Relaxed structures from a DFT study of interstitial H in amorphous In-Ga-Zn oxide (In:Ga:Zn = 2:2:1)

They can include metastable forms and reference structures, such as a clean host or a free molecule. Learned potentials proposed many of the starting structures, and made any amorphous part.

A periodic cell (Ga28HIn28O98Zn14, charge +1), relaxed in r2SCAN:
169
Lattice="12.8194 0 0 0 12.8194 0 0 0 12.8194" pbc="T T T"
Zn 3.661 11.811 0.109
O 5 2.505 0.247
O 10.824 2.038 0.577
O 3.482 9.848 0.578
Ga 11.913 5.183 0.667
O 0.426 6.498 0.717
O 12.269 9.296 0.716
In 1.417 9.77 0.658
O 5.352 12.647 0.74
O 10.605 6.514 0.828
O 7.94 7.844 0.942
O 8.397 4.146 1.085
Zn 9.103 9.525 1.091
In 0.365 0.125 1.163
O 2.54 4.106 1.16
Ga 6.651 11.378 1.189
In 2.484 6.252 1.346
O 11.317 11.863 1.384
In 9.547 0.284 1.487
Ga 11.69 7.794 1.63
O 2.172 11.871 1.603
In 8.795 6.057 1.791
O 3.141 1.629 1.888
O 7.002 1.575 1.874
O 8.387 11.353 1.909
Ga 5.134 1.403 1.987
O 11.893 4.298 2.233
O 4.922 7.645 2.205
O 2.144 8.333 2.184
O 5.791 10.164 2.17
Ga 4.076 9.283 2.276
Zn 6.697 8.426 2.404
Ga 11.423 2.522 2.453
O 10.348 8.887 2.463
O 0.115 1.47 2.663
In 7.291 3.372 2.822
Ga 3.142 3.477 2.815
Zn 11.356 10.587 2.923
Ga 2.85 0.081 2.96
O 9.881 1.575 3.006
O 5.038 3.042 3.197
O 3.334 5.499 3.24
O 7.075 5.574 3.179
O 12.44 7.289 3.307
O 4.638 0.147 3.429
Zn 5.245 6.222 3.469
O 9.794 6.092 3.634
Ga 0.994 8.472 3.661
O 0.327 10.187 3.751
O 7.852 8.896 3.881
Zn 8.301 10.817 3.871
O 3.824 10.084 4.019
In 11.886 5.264 4.15
O 2.536 2.717 4.432
O 8.587 3.712 4.405
In 9.859 8.091 4.397
O 10.148 10.796 4.443
O 1.848 12.763 4.448
O 11.643 2.986 4.454
O 6.86 11.758 4.655
In 0.519 1.633 4.785
Ga 8.205 5.517 4.84
Ga 2.529 6.088 4.838
Ga 5.052 11.383 4.832
In 4.709 1.88 4.994
In 9.8 2.147 5.024
O 2.178 7.911 4.963
O 1.007 5.138 5.086
O 5.225 7.332 5.136
Ga 0.788 11.403 5.086
O 12.225 12.637 5.347
Ga 3.975 8.739 5.376
O 6.784 1.824 5.477
O 8.508 7.074 5.778
Ga 7.343 0.135 5.944
O 9.232 0.319 5.887
In 7.008 8.549 5.855
Ga 10.617 11.902 5.857
O 6.847 4.873 6.042
O 11.145 8.398 6.007
O 4.574 12.798 5.956
O 11.141 5.46 6.063
O 3.557 5.331 6.158
O 5.321 9.891 6.164
In 2.147 3.751 6.4
Zn 7.576 3.229 6.586
O 1.416 10.536 6.582
O 0.344 2.695 6.711
O 8.375 9.889 6.754
O 3.865 2.502 6.88
Zn 11.543 3.797 6.917
O 9.689 3.021 6.978
In 5.366 5.928 6.952
O 3.398 8.321 7.127
Ga 10.051 9.323 7.193
O 1.873 0.475 7.358
Ga 3.729 0.584 7.446
Ga 1.69 8.871 7.413
O 11.018 10.889 7.354
In 11.569 6.857 7.479
O 6.929 12.479 7.65
O 6.407 7.564 7.805
Zn 0.32 1.353 8.249
Ga 1.823 11.589 8.206
O 11.264 0.786 8.327
O 0.357 7.958 8.321
Zn 7.818 10.88 8.334
In 4.886 9.02 8.396
O 7.361 2.566 8.467
O 2.313 4.295 8.514
O 9.923 7.928 8.463
O 3.681 11.811 8.56
In 9.602 1.891 8.721
O 11.92 4.948 8.665
Zn 8.031 7.107 8.829
In 4.107 3.257 8.927
O 5.559 4.778 8.895
Ga 6.737 0.831 9.045
O 4.738 1.291 9
O 1.965 9.863 9.019
O 6.335 10.097 9.335
In 11.314 11.749 9.277
O 8.582 5.252 9.376
O 0.594 12.274 9.442
Ga 0.705 4.319 9.467
Ga 7.196 4.075 9.553
O 9.331 10.634 9.596
O 8.471 0.514 9.734
O 3.971 7.647 9.8
O 0.348 2.563 9.867
Ga 0.611 9.079 9.946
Ga 4.242 12.508 10.181
In 10.516 5.185 10.286
O 11.899 9.932 10.432
O 10.049 2.978 10.524
In 3.273 5.827 10.501
In 10.046 8.745 10.534
O 6.062 12.795 10.628
O 1.251 5.558 10.69
O 8.244 7.667 10.744
O 11.318 7.056 10.79
O 3.823 3.825 11.017
Zn 1.279 0.004 11.111
Ga 6.073 10.385 11.105
O 4.248 10.839 11.143
In 8.939 11.949 11.237
O 7.101 3.214 11.252
O 11.036 12.491 11.341
O 3.162 0.473 11.518
In 11.909 2.223 11.516
O 1.465 8.561 11.521
Zn 0.25 6.917 11.606
In 3.686 8.669 11.609
O 11.675 4.348 11.917
O 5.77 8.759 11.949
Zn 5.547 4.119 12.131
Ga 7.072 7.522 12.106
In 6.439 1.207 12.272
O 9.896 10.091 12.27
O 7.306 11.032 12.279
O 0.875 1.513 12.443
In 9.041 2.915 12.397
O 6.032 5.962 12.395
Ga 11.612 10.86 12.354
O 0.596 11.445 12.395
O 8.486 0.831 12.548
O 3.545 6.682 12.45
In 2.859 2.462 12.62
H 5.12 6.354 12.591

A periodic cell (Ga28HIn28O98Zn14, charge +1), relaxed in HSE06:
169
Lattice="12.8194 0 0 0 12.8194 0 0 0 12.8194" pbc="T T T"
Zn 3.662 11.822 0.117
O 4.99 2.5 0.226
O 10.836 2.064 0.554
In 1.413 9.759 0.646
O 3.467 9.851 0.582
Ga 11.92 5.197 0.684
O 0.442 6.49 0.712
O 12.274 9.297 0.741
O 5.362 12.652 0.749
O 10.618 6.521 0.854
O 7.943 7.823 0.944
O 8.414 4.152 1.07
Zn 9.119 9.507 1.103
In 0.366 0.12 1.156
O 2.549 4.105 1.157
Ga 6.659 11.38 1.172
In 2.477 6.248 1.353
O 11.325 11.861 1.39
In 9.574 0.269 1.477
O 2.171 11.891 1.605
Ga 11.695 7.801 1.654
In 8.807 6.047 1.787
O 3.142 1.637 1.881
O 6.979 1.61 1.85
O 8.388 11.358 1.899
Ga 5.125 1.412 1.99
O 5.798 10.158 2.134
O 11.901 4.297 2.236
O 4.928 7.653 2.221
O 2.145 8.337 2.177
Ga 4.084 9.286 2.273
Ga 11.423 2.522 2.442
Zn 6.702 8.431 2.399
O 10.353 8.88 2.491
O 0.101 1.458 2.652
In 7.284 3.386 2.792
Ga 3.145 3.475 2.815
Zn 11.365 10.583 2.944
Ga 2.848 0.097 2.963
O 9.884 1.573 2.979
O 5.032 3.042 3.205
O 3.33 5.497 3.232
O 7.074 5.562 3.162
O 12.466 7.279 3.305
O 4.63 0.176 3.435
Zn 5.242 6.219 3.465
O 9.792 6.08 3.629
Ga 1.013 8.471 3.66
O 0.334 10.175 3.778
O 7.85 8.894 3.89
Zn 8.294 10.818 3.868
O 3.855 10.07 4.027
In 11.908 5.261 4.145
O 2.521 2.708 4.416
O 11.631 2.979 4.441
O 8.569 3.691 4.38
In 9.837 8.066 4.401
O 10.14 10.825 4.44
O 1.831 12.768 4.437
O 6.852 11.751 4.674
In 0.503 1.63 4.77
Ga 8.193 5.495 4.819
Ga 2.539 6.075 4.839
O 2.203 7.896 4.947
Ga 5.058 11.358 4.88
In 4.715 1.856 4.99
In 9.793 2.148 4.999
O 1.024 5.122 5.065
O 5.229 7.311 5.146
Ga 0.791 11.408 5.096
Ga 3.984 8.718 5.38
O 12.227 12.635 5.353
O 6.77 1.808 5.497
O 8.489 7.049 5.755
O 9.233 0.33 5.857
In 7.007 8.524 5.854
Ga 10.615 11.912 5.855
Ga 7.352 0.133 5.951
O 6.859 4.851 6.032
O 11.108 8.401 6.001
O 4.553 12.781 5.964
O 11.186 5.482 6.052
O 3.56 5.32 6.16
O 5.332 9.858 6.17
In 2.151 3.727 6.374
Zn 7.583 3.208 6.59
O 1.411 10.553 6.598
O 0.339 2.692 6.684
O 8.353 9.853 6.771
O 3.869 2.494 6.857
Zn 11.537 3.805 6.902
In 5.381 5.888 6.932
O 9.7 2.997 6.97
O 3.391 8.337 7.132
Ga 10.038 9.329 7.197
O 1.869 0.49 7.377
Ga 1.695 8.899 7.431
O 10.982 10.903 7.36
Ga 3.724 0.596 7.454
In 11.574 6.877 7.469
O 6.957 12.492 7.663
O 6.405 7.521 7.8
Zn 0.303 1.364 8.246
Ga 1.817 11.61 8.222
O 0.352 7.981 8.309
Zn 7.794 10.861 8.337
O 11.252 0.783 8.355
In 4.903 8.946 8.406
O 7.394 2.565 8.478
O 2.301 4.25 8.474
O 9.934 7.928 8.461
O 3.66 11.853 8.589
In 9.614 1.904 8.743
O 11.915 4.97 8.656
Zn 8.043 7.095 8.836
In 4.1 3.269 8.912
O 5.577 4.749 8.87
O 4.746 1.318 8.993
O 1.958 9.88 9.029
Ga 6.748 0.843 9.054
O 6.297 10.085 9.331
In 11.304 11.746 9.287
Ga 0.71 4.335 9.429
O 8.589 5.248 9.399
O 0.576 12.273 9.449
Ga 7.207 4.068 9.556
O 9.316 10.629 9.602
O 8.477 0.537 9.76
O 3.97 7.642 9.829
O 0.331 2.595 9.862
Ga 0.608 9.089 9.946
Ga 4.244 12.532 10.196
In 10.526 5.196 10.278
O 11.891 9.923 10.428
O 10.068 3.002 10.543
In 3.269 5.841 10.549
In 10.04 8.745 10.534
O 6.055 0.015 10.635
O 1.257 5.591 10.628
O 8.234 7.681 10.743
O 11.3 7.059 10.8
O 3.816 3.847 11.001
Zn 1.265 0 11.118
Ga 6.063 10.381 11.101
O 4.254 10.857 11.161
In 8.934 11.946 11.231
O 7.111 3.214 11.256
O 11.009 12.435 11.349
O 3.149 0.484 11.521
In 11.948 2.316 11.539
O 1.463 8.565 11.516
Zn 0.245 6.907 11.601
In 3.687 8.68 11.623
O 11.708 4.402 11.913
O 5.769 8.759 11.945
Zn 5.545 4.112 12.109
Ga 7.071 7.523 12.106
In 6.446 1.208 12.291
O 9.897 10.057 12.277
O 7.299 11.049 12.255
O 0.873 1.521 12.447
In 9.041 2.9 12.394
O 6.026 5.964 12.383
Ga 11.601 10.848 12.352
O 0.587 11.437 12.407
O 3.536 6.699 12.473
O 8.491 0.829 12.568
In 2.863 2.456 12.631
H 5.129 6.356 12.596

A periodic cell (Ga28HIn28O98Zn14, charge +1), relaxed in r2SCAN:
169
Lattice="12.8194 0 0 0 12.8194 0 0 0 12.8194" pbc="T T T"
Zn 3.688 11.803 0.108
O 4.965 2.578 0.331
O 10.821 2.113 0.545
Ga 12.034 5.212 0.572
O 0.472 6.596 0.608
O 3.529 9.89 0.677
O 10.645 6.468 0.767
O 7.881 7.679 0.846
O 12.271 9.387 0.848
In 1.446 9.837 0.848
O 5.342 12.658 0.789
Zn 9.001 9.419 1.038
In 0.346 0.143 1.135
O 8.351 4.142 1.109
O 2.479 4.11 1.206
Ga 6.64 11.374 1.208
In 2.506 6.266 1.349
O 11.324 11.886 1.38
In 9.523 0.257 1.524
Ga 11.699 7.775 1.576
O 2.108 11.88 1.629
In 8.848 6.025 1.777
O 3.117 1.616 1.911
O 6.96 1.597 1.924
O 8.378 11.329 1.922
Ga 5.102 1.416 2.042
O 11.93 4.322 2.153
O 4.909 7.615 2.216
O 2.167 8.32 2.245
O 5.853 10.131 2.219
Zn 6.715 8.34 2.338
Ga 4.133 9.279 2.335
Ga 11.397 2.558 2.408
O 10.278 8.81 2.397
O 0.08 1.483 2.626
In 7.241 3.408 2.843
Zn 11.337 10.496 2.841
Ga 3.097 3.486 2.855
Ga 2.827 0.083 2.99
O 9.862 1.597 2.981
O 7.051 5.587 3.212
O 4.989 3.04 3.265
O 3.303 5.506 3.271
O 12.428 7.273 3.272
O 4.614 0.14 3.467
Zn 5.217 6.213 3.512
O 9.792 6.095 3.624
Ga 0.976 8.44 3.686
O 0.312 10.162 3.725
O 7.821 8.857 3.872
Zn 8.25 10.784 3.862
In 11.859 5.245 4.096
O 3.83 10.085 4.052
O 2.457 2.7 4.432
O 11.597 2.991 4.4
O 8.57 3.731 4.393
In 9.835 8.102 4.368
O 10.135 10.724 4.396
O 1.826 12.754 4.479
In 0.462 1.624 4.725
O 6.867 11.792 4.686
Ga 8.192 5.51 4.87
Ga 2.481 6.094 4.868
Ga 5.066 11.38 4.864
In 4.722 1.859 5.048
In 9.742 2.168 5.012
O 2.137 7.924 5.031
O 0.957 5.133 5.067
Ga 0.763 11.373 5.065
O 5.216 7.332 5.159
O 12.205 12.609 5.322
Ga 3.991 8.747 5.407
O 6.788 1.856 5.581
O 9.248 0.303 5.838
O 8.537 7.07 5.798
Ga 10.596 11.859 5.788
In 7.018 8.534 5.875
Ga 7.366 0.156 5.986
O 11.003 5.33 5.982
O 11.135 8.401 5.99
O 4.534 12.764 5.992
O 6.84 4.89 6.099
O 3.525 5.324 6.162
O 5.353 9.902 6.174
In 2.114 3.73 6.366
O 1.404 10.461 6.54
O 0.302 2.643 6.653
Zn 7.508 3.265 6.78
O 8.381 9.909 6.765
O 3.802 2.433 6.878
Zn 11.517 3.743 6.91
O 9.646 2.964 7.015
In 5.325 5.947 6.981
O 3.431 8.35 7.15
Ga 10.065 9.353 7.191
Ga 1.662 8.75 7.328
In 11.384 6.751 7.352
O 11.014 10.938 7.356
O 1.82 0.391 7.549
Ga 3.69 0.519 7.487
O 0.588 7.307 7.747
O 6.963 12.565 7.71
O 6.404 7.587 7.806
Ga 1.836 11.437 8.18
Zn 0.347 1.473 8.251
Zn 7.82 10.925 8.344
O 2.247 4.149 8.448
O 9.969 7.948 8.446
In 4.892 9.091 8.417
O 11.355 0.886 8.598
O 11.878 4.901 8.646
H 0.918 6.916 8.591
O 3.682 11.656 8.582
O 7.251 2.744 8.668
In 9.608 2.002 8.832
Zn 8.032 7.142 8.827
In 4.046 3.196 8.936
O 5.348 4.858 8.949
O 1.725 9.663 8.947
O 4.656 1.219 9.003
Ga 6.767 0.944 9.109
In 11.245 11.773 9.325
O 8.577 5.295 9.41
O 6.363 10.133 9.363
Ga 0.72 4.392 9.486
O 9.335 10.673 9.604
O 0.705 11.887 9.669
O 8.518 0.569 9.762
O 4.035 7.772 9.85
O 0.446 2.601 9.914
Ga 7.043 4.35 9.874
O 1.376 5.962 10.221
Ga 4.301 12.443 10.188
In 10.537 5.236 10.311
In 3.503 5.853 10.438
In 10.08 8.754 10.545
O 11.84 9.983 10.544
Ga 0.837 10.073 10.502
O 6.089 0.046 10.644
O 10.066 3.083 10.623
O 8.219 7.843 10.667
O 11.357 7.083 10.799
O 3.732 3.787 11.027
Zn 1.329 0.152 11.106
Ga 6.111 10.228 11.148
O 4.304 10.8 11.185
In 8.891 11.957 11.265
O 7.083 3.075 11.354
O 11.001 12.506 11.404
O 3.21 0.453 11.533
In 11.923 2.292 11.513
O 6.393 5.645 11.454
Zn 0.394 7.117 11.456
In 3.721 8.612 11.749
O 1.543 8.825 11.678
O 12.01 4.427 11.77
Ga 7.035 7.309 11.942
O 5.803 8.646 12.041
Zn 5.502 4.168 12.221
In 6.39 1.234 12.322
O 9.851 10.086 12.304
O 7.273 11.012 12.3
O 0.625 11.39 12.315
In 8.973 2.874 12.438
O 3.483 6.619 12.413
Ga 11.546 10.889 12.418
O 0.883 1.529 12.451
O 8.451 0.787 12.616
In 2.859 2.501 12.647

A periodic cell (Ga28HIn28O98Zn14, charge +1), relaxed in HSE06:
169
Lattice="12.8194 0 0 0 12.8194 0 0 0 12.8194" pbc="T T T"
Zn 3.695 11.814 0.111
O 4.954 2.577 0.307
O 10.838 2.124 0.527
Ga 12.023 5.232 0.591
O 0.475 6.592 0.613
O 3.527 9.896 0.684
O 10.653 6.489 0.797
O 7.883 7.664 0.841
In 1.451 9.834 0.843
O 5.352 12.662 0.793
O 12.283 9.387 0.862
Zn 9.027 9.394 1.048
In 0.347 0.146 1.124
O 8.381 4.136 1.093
O 2.483 4.108 1.201
Ga 6.653 11.378 1.19
In 2.485 6.262 1.361
O 11.344 11.879 1.379
In 9.555 0.237 1.51
Ga 11.71 7.786 1.604
O 2.096 11.89 1.625
In 8.851 6.014 1.761
O 3.111 1.616 1.898
O 6.933 1.627 1.896
O 8.382 11.338 1.911
Ga 5.087 1.421 2.041
O 11.932 4.321 2.157
O 4.912 7.625 2.239
O 2.161 8.326 2.236
O 5.867 10.125 2.181
Zn 6.718 8.339 2.328
Ga 4.148 9.289 2.336
Ga 11.399 2.556 2.398
O 10.296 8.817 2.428
O 0.068 1.47 2.619
In 7.24 3.414 2.808
Ga 3.092 3.48 2.852
Zn 11.351 10.502 2.877
Ga 2.82 0.09 2.989
O 9.871 1.585 2.955
O 7.044 5.566 3.188
O 4.974 3.033 3.271
O 3.293 5.5 3.261
O 12.456 7.263 3.276
O 4.602 0.167 3.471
Zn 5.21 6.207 3.509
O 9.784 6.08 3.606
Ga 0.996 8.439 3.69
O 0.319 10.151 3.769
O 7.821 8.856 3.872
Zn 8.244 10.788 3.855
In 11.88 5.24 4.089
O 3.864 10.073 4.062
O 2.422 2.7 4.413
O 11.591 2.983 4.389
O 8.558 3.705 4.36
In 9.808 8.071 4.362
O 10.125 10.768 4.394
O 1.81 12.752 4.467
In 0.453 1.621 4.715
O 6.857 11.779 4.709
Ga 8.181 5.483 4.838
Ga 2.494 6.082 4.869
Ga 5.07 11.352 4.92
In 4.736 1.834 5.043
In 9.741 2.165 4.985
O 2.181 7.907 5
O 0.967 5.135 5.072
Ga 0.767 11.377 5.092
O 5.218 7.307 5.174
O 12.212 12.612 5.342
Ga 3.992 8.722 5.414
O 6.778 1.838 5.596
O 9.247 0.316 5.818
O 8.512 7.042 5.764
Ga 10.596 11.876 5.792
In 7.013 8.508 5.866
Ga 7.374 0.151 5.994
O 11.032 5.353 5.964
O 11.092 8.403 5.969
O 4.515 12.752 6.002
O 6.855 4.854 6.075
O 3.535 5.306 6.16
O 5.36 9.861 6.184
In 2.117 3.713 6.345
O 0.297 2.651 6.635
O 1.387 10.484 6.587
Zn 7.53 3.241 6.779
O 8.353 9.868 6.783
O 3.807 2.435 6.851
Zn 11.507 3.753 6.889
O 9.668 2.937 7.003
In 5.351 5.887 6.959
O 3.418 8.367 7.164
Ga 10.048 9.354 7.185
In 11.392 6.771 7.327
Ga 1.673 8.8 7.406
O 10.976 10.944 7.359
Ga 3.689 0.548 7.498
O 1.815 0.424 7.557
O 6.987 12.569 7.722
O 0.562 7.379 7.782
O 6.409 7.528 7.797
Zn 0.316 1.481 8.237
Ga 1.834 11.485 8.209
Zn 7.794 10.9 8.35
O 2.244 4.141 8.424
O 9.984 7.942 8.433
In 4.923 8.973 8.435
O 11.338 0.869 8.608
O 11.877 4.928 8.628
H 0.886 6.948 8.603
O 3.66 11.74 8.615
O 7.322 2.726 8.673
In 9.612 1.997 8.84
Zn 8.055 7.123 8.826
In 4.046 3.224 8.92
O 5.41 4.806 8.907
O 4.68 1.27 8.998
O 1.767 9.716 9.002
Ga 6.782 0.948 9.118
In 11.228 11.765 9.334
Ga 0.717 4.402 9.441
O 8.598 5.286 9.42
O 6.32 10.113 9.355
O 9.324 10.664 9.611
O 0.675 11.912 9.67
O 8.526 0.568 9.782
O 0.421 2.631 9.905
Ga 7.069 4.331 9.864
O 4.016 7.734 9.879
O 1.348 5.961 10.214
Ga 4.303 12.483 10.204
In 10.547 5.242 10.295
In 3.437 5.859 10.501
In 10.076 8.754 10.539
O 11.841 9.972 10.535
Ga 0.833 10.104 10.533
O 10.083 3.088 10.623
O 6.081 0.083 10.656
O 8.22 7.845 10.655
O 11.33 7.083 10.813
O 3.719 3.815 11.014
Zn 1.323 0.162 11.106
Ga 6.095 10.239 11.142
O 4.305 10.826 11.198
In 8.891 11.952 11.266
O 7.099 3.07 11.354
O 10.978 12.453 11.416
O 3.199 0.476 11.536
In 11.95 2.366 11.529
O 6.412 5.642 11.451
Zn 0.37 7.125 11.46
O 1.545 8.829 11.683
O 11.984 4.465 11.786
In 3.719 8.624 11.761
Ga 7.037 7.309 11.926
O 5.8 8.644 12.013
Zn 5.505 4.162 12.193
In 6.404 1.243 12.344
O 9.856 10.05 12.308
O 7.269 11.025 12.276
O 0.63 11.373 12.299
O 0.877 1.539 12.449
In 8.987 2.86 12.426
O 3.461 6.644 12.443
Ga 11.54 10.868 12.42
O 8.462 0.786 12.633
In 2.862 2.503 12.653

A periodic cell (Ga28HIn28O98Zn14, charge +1), relaxed in r2SCAN:
169
Lattice="12.8194 0 0 0 12.8194 0 0 0 12.8194" pbc="T T T"
Zn 3.669 11.841 0.12
O 5.176 2.61 0.398
O 10.842 2.176 0.529
Ga 11.957 5.249 0.586
O 0.397 6.629 0.648
O 3.496 9.945 0.684
O 5.373 12.688 0.736
O 10.554 6.477 0.805
O 7.809 7.679 0.877
O 12.228 9.424 0.904
In 1.403 9.879 0.858
O 8.07 4.149 0.987
Zn 8.984 9.391 1.041
In 0.26 0.156 1.113
O 2.52 4.125 1.183
Ga 6.616 11.363 1.182
In 2.419 6.271 1.406
O 11.214 11.938 1.389
In 9.342 0.294 1.639
Ga 11.667 7.78 1.589
O 2.07 11.934 1.609
In 8.757 6 1.806
O 3.197 1.639 1.853
O 8.337 11.289 1.912
Ga 5.2 1.39 2.028
O 7.083 1.464 2.152
O 11.901 4.357 2.165
O 2.133 8.351 2.237
O 5.8 10.154 2.205
O 4.903 7.639 2.278
Ga 4.083 9.281 2.333
Ga 11.424 2.581 2.398
Zn 6.681 8.383 2.383
O 10.244 8.805 2.414
O 0.103 1.505 2.613
Ga 3.147 3.504 2.826
Zn 11.316 10.514 2.822
Ga 2.801 0.136 2.95
O 9.861 1.691 2.986
In 7.255 3.309 3.02
O 5.032 3.028 3.252
O 3.316 5.501 3.271
O 7.042 5.514 3.259
O 12.401 7.288 3.296
O 4.594 0.119 3.424
Zn 5.22 6.21 3.537
O 9.746 6.054 3.633
Ga 0.954 8.456 3.696
O 0.301 10.181 3.726
O 7.807 8.848 3.888
Zn 8.249 10.761 3.868
O 3.804 10.099 4.04
In 11.858 5.256 4.125
O 2.517 2.675 4.392
O 11.646 3.007 4.387
In 9.823 8.073 4.367
O 10.124 10.778 4.367
O 8.577 3.715 4.549
O 1.831 12.768 4.468
O 6.858 11.799 4.626
In 0.475 1.624 4.721
Ga 5.049 11.407 4.769
Ga 8.184 5.517 4.93
Ga 2.493 6.097 4.876
In 4.675 1.854 5.02
O 0.992 5.09 4.994
O 2.188 7.923 4.971
In 9.853 2.173 5.062
Ga 0.765 11.383 5.069
O 5.22 7.346 5.177
O 12.204 12.619 5.331
Ga 3.974 8.75 5.383
O 6.753 1.854 5.514
O 9.254 0.319 5.834
O 8.529 7.081 5.819
Ga 10.598 11.85 5.793
Ga 7.367 0.164 5.914
In 7.005 8.522 5.893
O 11.035 5.358 6.02
O 11.106 8.427 5.953
O 4.522 12.753 5.95
O 3.564 5.309 6.134
O 5.353 9.94 6.125
O 6.829 4.923 6.176
In 2.112 3.736 6.331
O 1.395 10.461 6.543
O 0.312 2.624 6.639
Zn 7.537 3.246 6.685
O 8.376 9.906 6.74
O 3.786 2.412 6.861
Zn 11.572 3.799 6.99
In 5.296 5.992 7.045
O 9.717 2.957 7.055
O 3.431 8.422 7.157
Ga 10.046 9.314 7.188
Ga 1.589 8.685 7.298
Ga 3.685 0.509 7.438
In 11.551 6.812 7.355
O 10.978 10.921 7.359
O 1.846 0.356 7.617
O 0.672 7.228 7.597
O 6.965 12.517 7.629
O 6.353 7.647 7.844
In 4.861 9.435 8.234
Ga 1.85 11.381 8.175
Zn 0.386 1.506 8.271
Zn 7.883 10.931 8.323
O 2.242 4.147 8.369
O 9.963 7.919 8.45
O 3.741 11.543 8.519
O 11.414 0.828 8.595
O 7.244 2.646 8.559
O 11.955 4.915 8.691
In 9.665 1.917 8.82
Zn 7.993 7.134 8.839
In 3.98 3.167 8.922
O 1.778 9.598 8.95
Ga 6.757 0.868 9.024
O 4.631 1.164 8.963
O 5.366 4.797 9.014
O 6.394 10.157 9.328
In 11.255 11.727 9.331
O 8.518 5.266 9.431
H 3.047 7.648 9.393
Ga 0.838 4.478 9.507
O 9.327 10.645 9.62
O 8.493 0.535 9.745
Ga 7.057 4.171 9.707
O 0.751 11.82 9.694
O 3.913 7.652 9.832
O 0.487 2.65 9.896
Ga 4.265 12.424 10.147
In 10.533 5.235 10.257
In 10.074 8.706 10.544
Ga 0.809 10.002 10.453
O 11.822 9.956 10.534
O 10.106 3.048 10.576
O 1.624 5.74 10.576
O 6.077 12.801 10.573
O 8.217 7.748 10.717
O 11.385 7.059 10.812
In 3.843 5.648 10.874
O 3.676 3.558 10.981
Zn 1.317 0.125 11.132
Ga 6.089 10.26 11.099
O 4.268 10.783 11.141
O 7.174 3.102 11.291
In 8.888 11.936 11.277
Zn 0.449 7.014 11.417
O 10.964 12.465 11.391
O 3.226 0.428 11.522
In 12.003 2.378 11.501
O 6.063 5.738 11.676
O 1.511 8.829 11.689
O 11.921 4.47 11.796
In 3.658 8.672 11.767
O 5.735 8.653 11.908
Ga 6.972 7.327 11.98
In 6.362 1.231 12.174
O 9.83 10.035 12.301
O 7.253 10.993 12.279
O 0.902 1.53 12.448
In 9.044 2.837 12.403
Ga 11.497 10.891 12.439
O 0.554 11.417 12.358
O 8.401 0.798 12.624
In 2.944 2.504 12.646
O 3.469 6.765 12.572
Zn 6.231 4.193 12.743
